Relaxed structures: P-4m2 AlGaAs2(100) [zincblende (110)] on R-3m CuGaO2(01-12)

3 cells of AlGaAs2(100) on 4 of CuGaO2(01-12), with [001] along [2-1-10]; the film is strained by +4.4% and −0.3% in the plane and −1.4% along its normal. The learned potential PET-MAD placed the film on the substrate, for up to three pairs of terminations. DFT then relaxed up to 6 Å on each side of the interface, with the rest of the substrate held and the rest of the film rigid, and the same atoms of each slab alone.

The strained slab of P-4m2 AlGaAs2(100) [zincblende (110)] alone (18 Al, 36 As and 18 Ga atoms), relaxed in r2SCAN+rVV10:
72
Lattice="5.92 0 0 0 11.9525 0 0 0 35.84" pbc="T T F"
As 4.337 1.461 6.893
As 4.337 5.446 6.892
As 4.337 9.429 6.892
Al 5.537 3.454 7.556
Al 5.537 7.437 7.556
Al 5.537 11.421 7.556
Ga 3.009 1.463 8.978
As 1.536 3.455 9.046
Ga 3.009 5.447 8.977
As 1.537 7.439 9.046
Ga 3.01 9.431 8.977
As 1.536 11.423 9.046
As 4.459 1.465 11.01
Al 0.025 3.457 11.033
As 4.459 5.449 11.01
Al 0.025 7.441 11.033
As 4.459 9.433 11.01
Al 0.025 11.425 11.033
Ga 2.992 1.464 12.995
As 1.515 3.453 12.994
Ga 2.992 5.449 12.995
As 1.515 7.437 12.994
Ga 2.992 9.433 12.995
As 1.515 11.421 12.994
As 4.485 1.48 14.964
Al 0.032 3.47 14.964
As 4.485 5.464 14.964
Al 0.032 7.454 14.964
As 4.485 9.448 14.964
Al 0.032 11.438 14.964
Ga 2.992 1.464 16.934
As 1.515 3.453 16.933
Ga 2.992 5.449 16.934
As 1.515 7.437 16.933
Ga 2.992 9.433 16.934
As 1.515 11.421 16.933
As 4.485 1.48 18.903
Al 0.032 3.47 18.903
As 4.485 5.464 18.903
Al 0.032 7.454 18.903
As 4.485 9.448 18.903
Al 0.032 11.438 18.903
Ga 2.992 1.464 20.873
As 1.515 3.453 20.872
Ga 2.992 5.449 20.873
As 1.515 7.437 20.872
Ga 2.992 9.433 20.873
As 1.515 11.421 20.872
As 4.485 1.48 22.842
Al 0.032 3.47 22.842
As 4.485 5.464 22.842
Al 0.032 7.454 22.842
As 4.485 9.448 22.842
Al 0.032 11.438 22.842
Ga 2.979 1.477 24.791
As 1.493 3.469 24.826
Ga 2.979 5.461 24.791
As 1.493 7.453 24.826
Ga 2.979 9.446 24.791
As 1.493 11.437 24.826
As 4.5 1.481 26.766
As 4.5 5.465 26.766
As 4.5 9.45 26.766
Al 0.045 3.474 26.866
Al 0.045 7.458 26.866
Al 0.045 11.442 26.866
Ga 2.575 1.485 28.255
Ga 2.575 5.469 28.255
Ga 2.575 9.453 28.255
As 1.385 3.478 28.94
As 1.385 7.462 28.94
As 1.385 11.446 28.94

The interface (18 Al, 36 As, 36 Cu, 54 Ga and 72 O atoms), relaxed in r2SCAN+rVV10:
216
Lattice="5.92 0 0 0 11.9525 0 0 0 57.6" pbc="T T F"
O 2.959 1.851 6.57
O 5.919 1.851 6.57
O 2.959 7.828 6.57
O 5.919 7.828 6.57
Cu 0.001 0.082 7.139
Cu 2.961 0.082 7.139
Cu 0.001 6.058 7.139
Cu 2.961 6.058 7.139
Ga 1.479 2.864 7.157
Ga 4.439 2.864 7.157
Ga 1.479 8.841 7.157
Ga 4.439 8.841 7.157
O 0.001 4.229 7.524
O 2.961 4.229 7.524
O 0.001 10.205 7.524
O 2.961 10.205 7.524
O 1.481 2.615 9.074
O 4.441 2.615 9.074
O 1.481 8.591 9.074
O 4.441 8.591 9.074
Ga 0 3.848 9.508
Ga 2.96 3.848 9.508
Ga 0 9.824 9.508
Ga 2.96 9.824 9.508
Cu 1.483 0.838 9.574
Cu 4.442 0.838 9.574
Cu 1.483 6.814 9.574
Cu 4.442 6.814 9.574
O 1.481 5.037 10.048
O 4.441 5.037 10.048
O 1.481 11.013 10.048
O 4.441 11.013 10.048
O 0 3.352 11.447
O 2.96 3.352 11.447
O 0 9.328 11.447
O 2.96 9.328 11.447
Cu 0 1.578 11.976
Cu 2.96 1.578 11.976
Ga 1.48 4.566 11.976
Ga 4.44 4.566 11.976
Cu 0 7.554 11.976
Cu 2.96 7.554 11.976
Ga 1.48 10.543 11.976
Ga 4.44 10.543 11.976
O 0 5.78 12.505
O 2.96 5.78 12.505
O 0 11.757 12.505
O 2.96 11.757 12.505
O 1.48 4.085 13.903
O 4.44 4.085 13.903
O 1.48 10.061 13.903
O 4.44 10.061 13.903
Cu 1.48 2.311 14.432
Cu 4.44 2.311 14.432
Ga 0 5.299 14.432
Ga 2.96 5.299 14.432
Cu 1.48 8.287 14.432
Cu 4.44 8.287 14.432
Ga 0 11.276 14.432
Ga 2.96 11.276 14.432
O 1.48 0.537 14.962
O 4.44 0.537 14.962
O 1.48 6.513 14.962
O 4.44 6.513 14.962
O 0 4.818 16.359
O 2.96 4.818 16.359
O 0 10.794 16.359
O 2.96 10.794 16.359
Ga 1.48 0.056 16.889
Ga 4.44 0.056 16.889
Cu 0 3.044 16.889
Cu 2.96 3.044 16.889
Ga 1.48 6.032 16.889
Ga 4.44 6.032 16.889
Cu 0 9.021 16.889
Cu 2.96 9.021 16.889
O 0 1.27 17.418
O 2.96 1.27 17.418
O 0 7.246 17.418
O 2.96 7.246 17.418
O 1.48 5.551 18.816
O 4.44 5.551 18.816
O 1.48 11.527 18.816
O 4.44 11.527 18.816
Ga 0 0.789 19.345
Ga 2.96 0.789 19.345
Cu 1.48 3.777 19.345
Cu 4.44 3.777 19.345
Ga 0 6.765 19.345
Ga 2.96 6.765 19.345
Cu 1.48 9.754 19.345
Cu 4.44 9.754 19.345
O 1.48 2.003 19.874
O 4.44 2.003 19.874
O 1.48 7.979 19.874
O 4.44 7.979 19.874
O 0 0.308 21.272
O 2.96 0.308 21.272
O 0 6.284 21.272
O 2.96 6.284 21.272
Ga 1.48 1.522 21.801
Ga 4.44 1.522 21.801
Cu 0 4.51 21.801
Cu 2.96 4.51 21.801
Ga 1.48 7.498 21.801
Ga 4.44 7.498 21.801
Cu 0 10.486 21.801
Cu 2.96 10.486 21.801
O 0.008 2.737 22.309
O 2.953 2.738 22.301
O 0.009 8.707 22.348
O 2.951 8.707 22.336
O 1.484 1.035 23.712
O 4.435 1.058 23.695
O 1.485 7.021 23.767
O 4.433 7.049 23.751
Ga 0.011 2.264 24.21
Ga 2.95 2.278 24.207
Cu 4.437 5.282 24.22
Cu 4.434 11.23 24.193
Cu 1.483 5.25 24.295
Ga 0.014 8.225 24.299
Ga 2.944 8.235 24.288
Cu 1.488 11.209 24.265
O 4.432 3.509 24.66
O 4.421 9.45 24.723
O 1.492 3.468 24.773
O 1.499 9.434 24.84
O 3.006 1.834 26.12
O 5.863 1.774 26.092
O 5.892 7.774 26.269
O 2.985 7.832 26.368
Cu 3.101 0.035 26.48
Ga 4.474 3.126 26.535
Cu 5.832 11.943 26.517
Ga 4.449 9.139 26.619
Ga 1.446 2.941 26.722
Cu 0.014 5.943 26.717
Cu 2.996 5.968 26.847
Ga 1.437 9.065 26.837
O 0.006 4.111 27.142
O 5.864 10.239 27.109
O 3.057 10.329 27.277
O 3.052 4.071 27.382
As 1.53 1.496 28.988
Ga 2.751 11.231 29.132
As 1.312 5.618 29.212
Ga 2.728 3.655 29.359
As 1.447 9.204 29.381
Ga 2.722 7.316 29.986
Al 0.045 1.472 30.966
As 4.442 11.446 30.994
As 4.489 3.469 31.081
Al 5.861 9.467 31.239
Al 0.047 5.421 31.256
As 4.572 7.413 31.415
As 1.46 1.457 33.055
Ga 3.01 3.401 33.094
Ga 3.003 11.464 33.065
As 1.537 5.394 33.195
Ga 2.901 7.442 33.232
As 1.505 9.479 33.153
Al 0.014 1.461 35.101
As 4.467 3.455 35.101
Al 0.014 5.445 35.101
As 4.467 7.439 35.101
Al 0.014 9.429 35.101
As 4.467 11.423 35.101
As 1.497 1.444 37.071
Ga 2.973 3.44 37.071
As 1.497 5.428 37.071
Ga 2.973 7.424 37.071
As 1.497 9.412 37.071
Ga 2.973 11.408 37.071
Al 0.014 1.461 39.041
As 4.467 3.455 39.04
Al 0.014 5.445 39.041
As 4.467 7.439 39.04
Al 0.014 9.429 39.041
As 4.467 11.423 39.04
As 1.497 1.444 41.01
Ga 2.973 3.44 41.01
As 1.497 5.428 41.01
Ga 2.973 7.424 41.01
As 1.497 9.412 41.01
Ga 2.973 11.408 41.01
Al 0.014 1.461 42.98
As 4.467 3.455 42.979
Al 0.014 5.445 42.98
As 4.467 7.439 42.979
Al 0.014 9.429 42.98
As 4.467 11.423 42.979
As 1.497 1.444 44.949
Ga 2.973 3.44 44.949
As 1.497 5.428 44.949
Ga 2.973 7.424 44.949
As 1.497 9.412 44.949
Ga 2.973 11.408 44.949
Al 0.004 1.446 46.908
As 4.446 3.438 46.926
Al 0.004 5.43 46.908
As 4.446 7.422 46.926
Al 0.004 9.414 46.908
As 4.446 11.406 46.926
As 1.512 1.45 48.884
As 1.512 5.435 48.884
As 1.512 9.419 48.884
Ga 2.989 3.443 48.956
Ga 2.989 7.427 48.956
Ga 2.989 11.411 48.956
Al 5.523 1.451 50.392
Al 5.523 5.435 50.392
Al 5.523 9.42 50.392
As 4.315 3.446 51.042
As 4.315 7.43 51.042
As 4.315 11.414 51.042

The strained slab of P-4m2 AlGaAs2(100) [zincblende (110)] alone (18 Al, 36 As and 18 Ga atoms), relaxed in r2SCAN+rVV10:
72
Lattice="5.92 0 0 0 11.9525 0 0 0 35.84" pbc="T T F"
As 1.369 1.452 6.9
As 1.369 5.436 6.9
As 1.369 9.42 6.9
Ga 2.56 3.445 7.585
Ga 2.56 7.429 7.585
Ga 2.56 11.414 7.585
Al 0.029 1.456 8.974
Al 0.029 5.44 8.974
Al 0.029 9.425 8.974
As 4.484 3.448 9.074
As 4.484 7.433 9.074
As 4.485 11.417 9.074
As 1.477 1.46 11.014
Ga 2.964 3.452 11.049
As 1.477 5.444 11.014
Ga 2.964 7.436 11.049
As 1.477 9.429 11.014
Ga 2.964 11.42 11.049
Al 0.016 1.46 12.999
As 4.469 3.454 12.999
Al 0.016 5.444 12.999
As 4.469 7.438 12.999
Al 0.016 9.429 12.999
As 4.469 11.423 12.999
As 1.499 1.443 14.969
Ga 2.975 3.439 14.969
As 1.499 5.427 14.969
Ga 2.975 7.423 14.969
As 1.499 9.412 14.969
Ga 2.975 11.407 14.969
Al 0.016 1.46 16.939
As 4.469 3.454 16.938
Al 0.016 5.444 16.939
As 4.469 7.438 16.938
Al 0.016 9.429 16.939
As 4.469 11.423 16.938
As 1.499 1.443 18.908
Ga 2.975 3.439 18.908
As 1.499 5.427 18.908
Ga 2.975 7.423 18.908
As 1.499 9.412 18.908
Ga 2.975 11.407 18.908
Al 0.016 1.46 20.878
As 4.469 3.454 20.877
Al 0.016 5.444 20.878
As 4.469 7.438 20.877
Al 0.016 9.429 20.878
As 4.469 11.423 20.877
As 1.499 1.443 22.847
Ga 2.975 3.439 22.847
As 1.499 5.427 22.847
Ga 2.975 7.423 22.847
As 1.499 9.412 22.847
Ga 2.975 11.407 22.847
Al 0.005 1.445 24.806
As 4.448 3.437 24.824
Al 0.005 5.429 24.806
As 4.448 7.421 24.824
Al 0.005 9.414 24.806
As 4.448 11.405 24.824
As 1.515 1.45 26.782
As 1.515 5.434 26.782
As 1.515 9.418 26.782
Ga 2.991 3.442 26.854
Ga 2.991 7.426 26.854
Ga 2.991 11.411 26.854
Al 5.525 1.45 28.291
Al 5.525 5.435 28.291
Al 5.525 9.419 28.291
As 4.317 3.445 28.94
As 4.317 7.429 28.94
As 4.317 11.413 28.94
